Relaxed crystal structures

NbMnP (Pnma), relaxed in r2SCAN:
{"group": "Pnma", "cell": {"a": 6.22, "b": 3.504, "c": 7.421}, "sites": [["Nb", "4c", 0.0332, 0.25, 0.1669], ["Mn", "4c", 0.1392, 0.25, 0.5611], ["P", "4c", 0.267, 0.25, 0.8678]]}
